Relaxed structures: Immm Nb3B4(001) on R-3m NaYS2(0001)

10 cells of Nb3B4(001) on 8 of NaYS2(0001), with [010] along [1-100]; the film is strained by +4.0% and +0.8% in the plane and −1.1% along its normal. The learned potential PET-MAD placed the film on the substrate, for up to three pairs of terminations. DFT then relaxed up to 6 Å on each side of the interface, with the rest of the substrate held and the rest of the film rigid, and the same atoms of each slab alone.

The interface (80 B, 24 Na, 60 Nb, 48 S and 24 Y atoms), relaxed in r2SCAN+rVV10:
236
Lattice="-5.9381 -3.4283 0 7.9174 -13.7134 0 0 0 46.08" pbc="T T F"
Na 3.929 -13.73 6.981
Na 1.95 -10.302 6.981
Na -0.03 -6.873 6.981
Na -2.009 -3.445 6.981
S 3.943 -11.437 8.33
S 1.964 -8.008 8.33
S -0.016 -4.58 8.33
S -1.995 -1.152 8.33
S 1.988 -14.849 8.392
S 0.008 -11.421 8.392
S -1.971 -7.993 8.392
S -3.95 -4.564 8.392
Y 5.956 -12.562 9.843
Y 3.977 -9.134 9.843
Y 1.997 -5.706 9.843
Y 0.018 -2.277 9.843
Y 1.957 -12.583 9.909
Y -0.023 -9.155 9.909
Y -2.002 -5.727 9.909
Y -3.981 -2.298 9.909
S 3.979 -13.699 11.384
S 2 -10.271 11.384
S 5.915 -10.297 11.386
S 3.936 -6.869 11.386
S 0.021 -6.843 11.384
S -1.959 -3.414 11.384
S 1.956 -3.441 11.386
S -0.023 -0.012 11.386
Na 1.979 -14.856 13.162
Na 0 -11.428 13.162
Na 3.959 -11.428 13.162
Na -1.979 -7.999 13.162
Na 1.979 -8 13.162
Na -3.959 -4.571 13.162
Na 0 -4.571 13.162
Na -1.979 -1.143 13.162
S 1.979 -12.571 14.924
S 5.938 -12.571 14.924
S 0 -9.142 14.924
S 3.959 -9.142 14.924
S -1.979 -5.714 14.924
S 1.979 -5.714 14.924
S -3.959 -2.286 14.924
S 0 -2.286 14.924
Y 3.959 -13.713 16.44
Y 1.979 -10.285 16.44
Y 5.938 -10.285 16.44
Y 0 -6.857 16.44
Y 3.959 -6.857 16.44
Y -1.979 -3.428 16.44
Y 1.979 -3.428 16.44
Y 0 0 16.44
S 1.979 -14.856 17.955
S 0 -11.428 17.955
S 3.959 -11.428 17.955
S -1.979 -7.999 17.955
S 1.979 -8 17.955
S -3.959 -4.571 17.955
S 0 -4.571 17.955
S -1.979 -1.143 17.955
Na 1.979 -12.571 19.717
Na 5.938 -12.571 19.717
Na 0 -9.142 19.717
Na 3.959 -9.142 19.717
Na -1.979 -5.714 19.717
Na 1.979 -5.714 19.717
Na -3.959 -2.286 19.717
Na 0 -2.286 19.717
S 5.88 -10.317 21.378
S 3.921 -6.817 21.435
S 0.015 -0.05 21.434
S 3.976 -13.693 21.479
S 2.004 -10.278 21.479
S 1.978 -3.427 21.511
S 0.035 -6.818 21.608
S -1.929 -3.415 21.608
Y 1.923 -14.875 22.857
Y -0.047 -11.466 22.857
Y 5.971 -14.762 22.991
Y 3.995 -11.404 22.99
Y -1.982 -7.974 23.01
Y 2.075 -8.015 22.991
Y -3.939 -4.583 23.009
Y 0.084 -4.521 23.139
S 1.771 -12.688 24.412
S 3.732 -15.955 24.482
S -0.079 -9.358 24.481
S 6.034 -12.498 24.616
S 4.068 -9.094 24.618
S 2.131 -5.637 24.6
S 0.142 -2.19 24.6
S -2.061 -5.758 24.764
Na 3.916 -13.541 25.326
Na 2.102 -10.403 25.326
Na 0.265 -7.082 25.32
Na -2.042 -3.084 25.319
Nb 4.793 -10.938 27.113
Nb 3.38 -15.557 27.193
Nb 6.371 -13.668 27.154
Nb 1.745 -12.699 27.172
Nb 0.088 -9.854 27.193
Nb 3.218 -8.208 27.154
Nb 1.645 -5.442 27.191
Nb 0.063 -2.7 27.191
Nb -1.531 -7.128 27.28
Nb -2.987 -4.606 27.281
B 1.118 -14.901 27.862
B 4.057 -13.209 27.853
B -0.475 -12.14 27.862
B 2.459 -10.441 27.853
B -2.106 -9.415 27.917
B 0.884 -7.675 27.86
B -0.656 -4.942 27.903
B -5.254 -3.962 27.918
B -2.253 -2.243 27.86
B -3.73 -6.718 27.974
B 4.86 -14.577 28.747
B 3.276 -11.815 28.73
B 1.676 -9.061 28.746
B 1.87 -16.288 28.804
B 0.286 -13.541 28.775
B -1.301 -10.795 28.804
B 0.093 -6.33 28.786
B -1.484 -3.6 28.786
B -2.888 -8.06 28.859
B -4.472 -5.317 28.859
Nb 2.576 -14.052 29.696
Nb 5.541 -12.339 29.701
Nb 0.988 -11.302 29.696
Nb 3.954 -9.591 29.701
Nb -0.595 -8.561 29.733
Nb 2.358 -6.855 29.725
Nb 0.767 -4.121 29.747
Nb -3.76 -3.08 29.734
Nb -0.806 -1.376 29.725
Nb -2.182 -5.823 29.755
B 1.872 -16.28 30.617
B 4.846 -14.565 30.6
B 0.291 -13.538 30.602
B 3.264 -11.821 30.59
B -1.293 -10.798 30.617
B 1.679 -9.08 30.6
B -2.883 -8.059 30.645
B 0.097 -6.339 30.62
B -4.469 -5.313 30.645
B -1.488 -3.592 30.62
B 1.082 -14.907 31.568
B 4.053 -13.193 31.558
B -0.499 -12.168 31.568
B 2.471 -10.452 31.558
B -2.087 -9.43 31.585
B 0.889 -7.71 31.576
B -3.674 -6.685 31.601
B -0.697 -4.966 31.589
B -5.257 -3.938 31.585
B -2.28 -2.221 31.577
Nb 3.359 -15.424 32.282
Nb 6.328 -13.71 32.282
Nb 1.775 -12.681 32.282
Nb 4.744 -10.967 32.282
Nb 0.192 -9.938 32.282
Nb 3.161 -8.224 32.282
Nb -1.392 -7.196 32.282
Nb 1.577 -5.482 32.282
Nb -2.975 -4.453 32.282
Nb -0.006 -2.739 32.282
Nb 1.081 -14.909 34.114
Nb 4.051 -13.195 34.114
Nb -0.502 -12.166 34.114
Nb 2.467 -10.452 34.114
Nb -2.086 -9.424 34.114
Nb 0.883 -7.71 34.114
Nb -3.669 -6.681 34.114
Nb -0.7 -4.967 34.114
Nb -5.253 -3.938 34.114
Nb -2.284 -2.224 34.114
B 3.358 -15.424 34.816
B 6.327 -13.71 34.816
B 1.774 -12.681 34.816
B 4.743 -10.967 34.816
B 0.191 -9.939 34.816
B 3.16 -8.225 34.816
B -1.393 -7.196 34.816
B 1.577 -5.482 34.816
B -2.976 -4.453 34.816
B -0.007 -2.739 34.816
B 2.565 -14.053 35.767
B 5.534 -12.338 35.767
B 0.981 -11.31 35.767
B 3.95 -9.596 35.767
B -0.602 -8.567 35.767
B 2.367 -6.853 35.767
B -2.186 -5.825 35.767
B 0.783 -4.11 35.767
B -3.769 -3.082 35.767
B -0.8 -1.368 35.767
Nb 1.874 -16.282 36.673
Nb 4.843 -14.567 36.673
Nb 0.29 -13.539 36.673
Nb 3.26 -11.825 36.673
Nb -1.293 -10.796 36.673
Nb 1.676 -9.082 36.673
Nb -2.877 -8.054 36.673
Nb 0.093 -6.339 36.673
Nb -4.46 -5.311 36.673
Nb -1.491 -3.597 36.673
B 2.564 -14.053 37.551
B 5.533 -12.339 37.551
B 0.981 -11.31 37.551
B 3.95 -9.596 37.551
B -0.603 -8.568 37.551
B 2.366 -6.853 37.551
B -2.186 -5.825 37.551
B 0.783 -4.111 37.551
B -3.77 -3.082 37.551
B -0.801 -1.368 37.551
B 3.356 -15.425 38.483
B 6.325 -13.711 38.483
B 1.773 -12.682 38.483
B 4.742 -10.968 38.483
B 0.189 -9.94 38.483
B 3.158 -8.225 38.483
B -1.395 -7.197 38.483
B 1.575 -5.483 38.483
B -2.978 -4.454 38.483
B -0.009 -2.74 38.483
Nb 1.082 -14.91 39.155
Nb 4.051 -13.196 39.155
Nb -0.501 -12.168 39.155
Nb 2.468 -10.454 39.155
Nb -2.085 -9.425 39.155
Nb 0.885 -7.711 39.155
Nb -3.668 -6.682 39.155
Nb -0.699 -4.968 39.155
Nb -5.252 -3.94 39.155
Nb -2.283 -2.226 39.155

The strained slab of Immm Nb3B4(001) alone (80 B and 60 Nb atoms), relaxed in r2SCAN+rVV10:
140
Lattice="-5.9381 -3.4283 0 7.9174 -13.7134 0 0 0 25.6" pbc="T T F"
Nb 3.36 -15.421 6.822
Nb 6.329 -13.706 6.822
Nb 1.776 -12.678 6.822
Nb 4.746 -10.964 6.822
Nb 0.193 -9.936 6.822
Nb 3.162 -8.221 6.822
Nb -1.39 -7.193 6.822
Nb 1.579 -5.479 6.822
Nb -2.974 -4.45 6.822
Nb -0.005 -2.736 6.822
B 1.084 -14.907 7.471
B 4.053 -13.192 7.47
B -0.5 -12.164 7.471
B 2.469 -10.45 7.471
B -2.083 -9.421 7.471
B 0.886 -7.707 7.471
B -3.667 -6.679 7.471
B -0.698 -4.964 7.471
B -5.25 -3.936 7.471
B -2.281 -2.222 7.47
B 1.876 -16.278 8.389
B 4.845 -14.564 8.389
B 0.292 -13.535 8.389
B 3.261 -11.821 8.389
B -1.291 -10.793 8.389
B 1.678 -9.078 8.389
B -2.875 -8.05 8.389
B 0.094 -6.336 8.389
B -4.458 -5.307 8.389
B -1.489 -3.593 8.389
Nb 2.568 -14.049 9.324
Nb 5.537 -12.335 9.324
Nb 0.985 -11.307 9.324
Nb 3.954 -9.592 9.324
Nb -0.599 -8.564 9.324
Nb 2.37 -6.85 9.324
Nb -2.182 -5.821 9.324
Nb 0.787 -4.107 9.324
Nb -3.765 -3.079 9.324
Nb -0.797 -1.364 9.324
B 1.876 -16.278 10.218
B 4.845 -14.564 10.218
B 0.292 -13.535 10.218
B 3.261 -11.821 10.218
B -1.291 -10.792 10.218
B 1.678 -9.078 10.218
B -2.875 -8.05 10.218
B 0.094 -6.336 10.218
B -4.458 -5.307 10.218
B -1.489 -3.593 10.218
B 1.084 -14.906 11.176
B 4.053 -13.192 11.176
B -0.5 -12.164 11.176
B 2.47 -10.45 11.176
B -2.083 -9.421 11.176
B 0.886 -7.707 11.176
B -3.667 -6.678 11.176
B -0.698 -4.964 11.176
B -5.25 -3.936 11.176
B -2.281 -2.222 11.176
Nb 3.36 -15.421 11.884
Nb 6.329 -13.707 11.884
Nb 1.777 -12.678 11.884
Nb 4.746 -10.964 11.884
Nb 0.193 -9.935 11.884
Nb 3.162 -8.221 11.884
Nb -1.39 -7.193 11.884
Nb 1.579 -5.479 11.884
Nb -2.974 -4.45 11.884
Nb -0.005 -2.736 11.884
Nb 1.083 -14.906 13.716
Nb 4.052 -13.192 13.716
Nb -0.5 -12.163 13.716
Nb 2.469 -10.449 13.716
Nb -2.084 -9.421 13.716
Nb 0.885 -7.706 13.716
Nb -3.667 -6.678 13.716
Nb -0.698 -4.964 13.716
Nb -5.251 -3.935 13.716
Nb -2.282 -2.221 13.716
B 3.359 -15.421 14.418
B 6.329 -13.707 14.418
B 1.776 -12.678 14.418
B 4.745 -10.964 14.418
B 0.193 -9.936 14.418
B 3.162 -8.222 14.418
B -1.391 -7.193 14.418
B 1.578 -5.479 14.418
B -2.974 -4.45 14.418
B -0.005 -2.736 14.418
B 2.566 -14.049 15.369
B 5.535 -12.335 15.369
B 0.983 -11.307 15.369
B 3.952 -9.593 15.369
B -0.601 -8.564 15.369
B 2.369 -6.85 15.369
B -2.184 -5.821 15.369
B 0.785 -4.107 15.369
B -3.768 -3.079 15.369
B -0.798 -1.365 15.369
Nb 1.876 -16.279 16.274
Nb 4.845 -14.564 16.274
Nb 0.292 -13.536 16.274
Nb 3.261 -11.822 16.274
Nb -1.291 -10.793 16.274
Nb 1.678 -9.079 16.274
Nb -2.875 -8.05 16.274
Nb 0.094 -6.336 16.274
Nb -4.458 -5.308 16.274
Nb -1.489 -3.594 16.274
B 2.566 -14.05 17.152
B 5.535 -12.336 17.152
B 0.982 -11.307 17.152
B 3.951 -9.593 17.152
B -0.601 -8.564 17.152
B 2.368 -6.85 17.152
B -2.185 -5.822 17.152
B 0.784 -4.108 17.152
B -3.768 -3.079 17.152
B -0.799 -1.365 17.152
B 3.358 -15.422 18.084
B 6.327 -13.708 18.084
B 1.774 -12.679 18.084
B 4.743 -10.965 18.084
B 0.191 -9.936 18.084
B 3.16 -8.222 18.084
B -1.393 -7.194 18.084
B 1.576 -5.48 18.084
B -2.976 -4.451 18.084
B -0.007 -2.737 18.084
Nb 1.084 -14.907 18.757
Nb 4.053 -13.193 18.757
Nb -0.499 -12.165 18.757
Nb 2.47 -10.45 18.757
Nb -2.083 -9.422 18.757
Nb 0.886 -7.708 18.757
Nb -3.666 -6.679 18.757
Nb -0.697 -4.965 18.757
Nb -5.25 -3.937 18.757
Nb -2.281 -2.222 18.757
